Relaxed structures: Fm-3m Ag(111) on Cmcm BaPdS2(010)

15 cells of Ag(111) on 3 of BaPdS2(010), with [01-1] along [101]; the film is strained by +4.7% and +0.5% in the plane and −1.9% along its normal. The learned potential PET-MAD placed the film on the substrate, for up to three pairs of terminations. DFT then relaxed up to 6 Å on each side of the interface, with the rest of the substrate held and the rest of the film rigid, and the same atoms of each slab alone.

The interface (Ag75Ba30Pd30S60), relaxed in r2SCAN+rVV10:
195
Lattice="5.6048 6.7771 0 -11.2096 6.7771 0 0 0 50.4" pbc="T T F"
Ba -4.21 3.394 7.284
Ba 1.395 3.394 7.284
Ba -4.21 10.171 7.284
S -1.403 1.616 7.618
S -7.008 5.174 7.62
S -1.403 5.174 7.62
S 4.202 5.174 7.62
S -7.008 8.393 7.618
S -1.403 8.393 7.618
Pd -0.004 0.007 8.668
Pd -8.404 6.783 8.671
Pd -5.609 6.784 8.668
Pd -2.799 6.783 8.671
Pd -0.004 6.784 8.668
Pd 2.806 6.783 8.671
S -4.205 5.168 9.739
S 1.4 5.168 9.739
S -9.808 8.397 9.739
S -4.203 8.397 9.739
S 1.401 8.397 9.739
S -4.205 11.945 9.739
Ba -1.399 3.389 10.316
Ba -7.004 10.166 10.316
Ba -1.399 10.166 10.316
Ba -9.808 6.777 12.442
Ba -4.204 6.777 12.442
Ba 1.401 6.777 12.442
S -1.401 1.78 13.019
S -7.006 4.997 13.019
S -1.401 4.997 13.019
S -7.006 8.557 13.019
S -1.401 8.557 13.019
S -7.006 11.774 13.019
Pd -5.605 3.389 14.047
Pd -2.802 3.389 14.047
Pd 0 3.389 14.047
Pd 2.802 3.389 14.047
Pd -5.605 10.166 14.047
Pd -2.802 10.166 14.047
S 1.401 1.78 15.075
S -4.204 4.997 15.075
S 1.401 4.997 15.075
S -4.204 8.557 15.075
S 1.401 8.557 15.075
S -4.204 11.774 15.075
Ba -7.006 6.777 15.652
Ba -1.401 6.777 15.652
Ba 4.204 6.777 15.652
Ba -4.204 3.389 17.776
Ba 1.401 3.389 17.776
Ba -4.204 10.166 17.776
S -1.401 1.609 18.352
S -7.006 5.168 18.352
S -1.401 5.168 18.352
S 4.204 5.168 18.352
S -7.006 8.386 18.352
S -1.401 8.386 18.352
Pd 0 0 19.38
Pd -8.407 6.777 19.38
Pd -5.605 6.777 19.38
Pd -2.802 6.777 19.38
Pd 0 6.777 19.38
Pd 2.802 6.777 19.38
S -4.204 5.168 20.408
S 1.401 5.168 20.408
S -9.808 8.386 20.408
S -4.204 8.386 20.408
S 1.401 8.386 20.408
S -4.204 11.945 20.408
Ba -1.401 3.389 20.985
Ba -7.006 10.166 20.985
Ba -1.401 10.166 20.985
Ba -9.808 6.777 23.109
Ba -4.204 6.777 23.109
Ba 1.401 6.777 23.109
S -1.401 1.78 23.685
S -7.006 4.997 23.685
S -1.401 4.997 23.685
S -7.006 8.557 23.685
S -1.401 8.557 23.685
S -7.006 11.774 23.685
Pd -5.605 3.389 24.714
Pd -2.802 3.389 24.714
Pd 0 3.389 24.714
Pd 2.802 3.389 24.714
Pd -5.605 10.166 24.714
Pd -2.802 10.166 24.714
S 1.401 1.78 25.742
S -4.204 4.997 25.742
S 1.401 4.997 25.742
S -4.204 8.557 25.742
S 1.401 8.557 25.742
S -4.204 11.774 25.742
Ba -7.006 6.777 26.318
Ba -1.401 6.777 26.318
Ba 4.204 6.777 26.318
Ba -4.199 3.395 28.443
Ba 1.406 3.383 28.441
Ba -4.201 10.161 28.443
S -1.38 1.581 28.977
S -6.986 5.208 29.015
S -1.398 5.199 28.986
S 4.202 5.187 28.968
S -7.023 8.339 29.023
S -1.4 8.356 28.984
Pd 2.811 6.775 30.141
Pd -8.403 6.755 30.24
Pd -5.609 6.783 30.247
Pd -2.782 6.778 30.204
Pd 0.01 6.782 30.155
Pd -5.609 13.539 30.175
S -4.248 11.913 31.245
Ba -1.393 3.385 31.315
S 1.39 5.19 31.285
S -4.16 8.395 31.284
S 1.446 8.379 31.253
Ba -7.011 10.177 31.326
Ba -1.391 10.154 31.33
S -4.196 5.199 31.375
S -9.816 8.322 31.421
Ag -5.585 6.704 33.732
Ag -8.478 7.188 33.719
Ag -0.311 0.847 33.825
Ag 0.467 5.772 33.757
Ag -2.481 6.26 33.797
Ag 2.301 8.105 33.774
Ag -3.699 8.921 33.84
Ag -4.755 11.697 33.806
Ag 1.569 3.079 33.908
Ag -4.398 4.046 33.87
Ag 3.431 5.408 33.962
Ag -0.631 8.474 34.034
Ag -7.43 4.5 34.154
Ag -6.628 9.379 34.206
Ag -1.41 3.556 34.255
Ag -10.085 6.612 36.137
Ag -3.119 3.001 36.247
Ag 1.81 4.812 36.189
Ag -1.136 5.387 36.218
Ag -4.131 5.735 36.154
Ag -7.123 6.277 36.189
Ag 3.704 7.14 36.157
Ag 0.786 7.482 36.192
Ag -2.306 8.001 36.188
Ag -5.188 8.371 36.248
Ag -0.37 10.246 36.246
Ag -3.483 10.671 36.218
Ag -6.367 11.22 36.225
Ag 0.027 2.507 36.27
Ag -8.318 8.879 36.254
Ag -1.638 2.025 38.5
Ag 0.23 4.284 38.5
Ag -2.759 4.736 38.5
Ag -5.748 5.187 38.5
Ag -8.737 5.639 38.5
Ag 2.099 6.543 38.5
Ag -0.891 6.995 38.5
Ag -3.88 7.446 38.5
Ag -6.869 7.898 38.5
Ag -9.858 8.35 38.5
Ag 0.978 9.254 38.5
Ag -2.012 9.705 38.5
Ag -5.001 10.157 38.5
Ag -7.99 10.609 38.5
Ag -6.122 12.868 38.5
Ag -0.261 1.016 40.793
Ag 1.607 3.275 40.793
Ag -1.382 3.727 40.793
Ag -4.371 4.178 40.793
Ag -7.361 4.63 40.793
Ag 3.475 5.534 40.793
Ag 0.486 5.986 40.793
Ag -2.503 6.437 40.793
Ag -5.492 6.889 40.793
Ag -8.482 7.341 40.793
Ag 2.354 8.245 40.793
Ag -0.635 8.696 40.793
Ag -3.624 9.148 40.793
Ag -6.613 9.6 40.793
Ag -4.745 11.859 40.793
Ag -0.008 2.718 43.092
Ag -2.997 3.17 43.092
Ag -5.986 3.622 43.092
Ag 1.861 4.977 43.092
Ag -1.129 5.429 43.092
Ag -4.118 5.881 43.092
Ag -7.107 6.333 43.092
Ag -10.096 6.784 43.092
Ag 3.729 7.236 43.092
Ag 0.74 7.688 43.092
Ag -2.249 8.14 43.092
Ag -5.239 8.592 43.092
Ag -8.228 9.043 43.092
Ag -3.37 10.851 43.092
Ag -6.36 11.302 43.092

The strained slab of Fm-3m Ag(111) alone (Ag75), relaxed in r2SCAN+rVV10:
75
Lattice="5.6048 6.7771 0 -11.2096 6.7771 0 0 0 22.4" pbc="T T F"
Ag -0.287 0.869 6.608
Ag 1.583 3.125 6.605
Ag -1.409 3.579 6.604
Ag -4.4 4.024 6.608
Ag -7.381 4.484 6.608
Ag 3.452 5.384 6.606
Ag 0.462 5.837 6.609
Ag -2.536 6.287 6.61
Ag -5.518 6.743 6.605
Ag -8.508 7.193 6.606
Ag 2.328 8.093 6.608
Ag -0.664 8.543 6.607
Ag -3.646 9.003 6.605
Ag -6.637 9.45 6.606
Ag -4.768 11.709 6.606
Ag -0.028 2.572 8.908
Ag -3.016 3.023 8.907
Ag 1.842 4.828 8.908
Ag -1.148 5.281 8.908
Ag -4.144 5.73 8.91
Ag -7.128 6.188 8.908
Ag -10.117 6.636 8.909
Ag 3.707 7.088 8.91
Ag 0.721 7.542 8.91
Ag -2.273 7.989 8.91
Ag -5.258 8.444 8.907
Ag -8.249 8.895 8.909
Ag -0.404 10.247 8.912
Ag -3.391 10.704 8.91
Ag -6.38 11.154 8.907
Ag -1.64 2.017 11.204
Ag 0.228 4.276 11.204
Ag -2.761 4.728 11.204
Ag -5.751 5.18 11.204
Ag -8.74 5.632 11.204
Ag 2.096 6.535 11.204
Ag -0.893 6.987 11.204
Ag -3.882 7.439 11.204
Ag -6.872 7.891 11.204
Ag -9.861 8.342 11.204
Ag 0.975 9.246 11.204
Ag -2.014 9.698 11.204
Ag -5.003 10.15 11.204
Ag -7.992 10.602 11.204
Ag -6.124 12.861 11.204
Ag -0.264 1.008 13.497
Ag 1.605 3.267 13.497
Ag -1.385 3.719 13.497
Ag -4.374 4.171 13.497
Ag -7.363 4.623 13.497
Ag 3.473 5.526 13.497
Ag 0.484 5.978 13.497
Ag -2.506 6.43 13.497
Ag -5.495 6.882 13.497
Ag -8.484 7.334 13.497
Ag 2.352 8.237 13.497
Ag -0.637 8.689 13.497
Ag -3.627 9.141 13.497
Ag -6.616 9.593 13.497
Ag -4.748 11.852 13.497
Ag -0.01 2.711 15.796
Ag -2.999 3.162 15.796
Ag 1.858 4.97 15.796
Ag -1.131 5.422 15.796
Ag -4.12 5.873 15.796
Ag -7.109 6.325 15.796
Ag -10.099 6.777 15.796
Ag 3.726 7.229 15.796
Ag 0.737 7.681 15.796
Ag -2.252 8.132 15.796
Ag -5.241 8.584 15.796
Ag -8.23 9.036 15.796
Ag -0.384 10.391 15.796
Ag -3.373 10.843 15.796
Ag -6.362 11.295 15.796
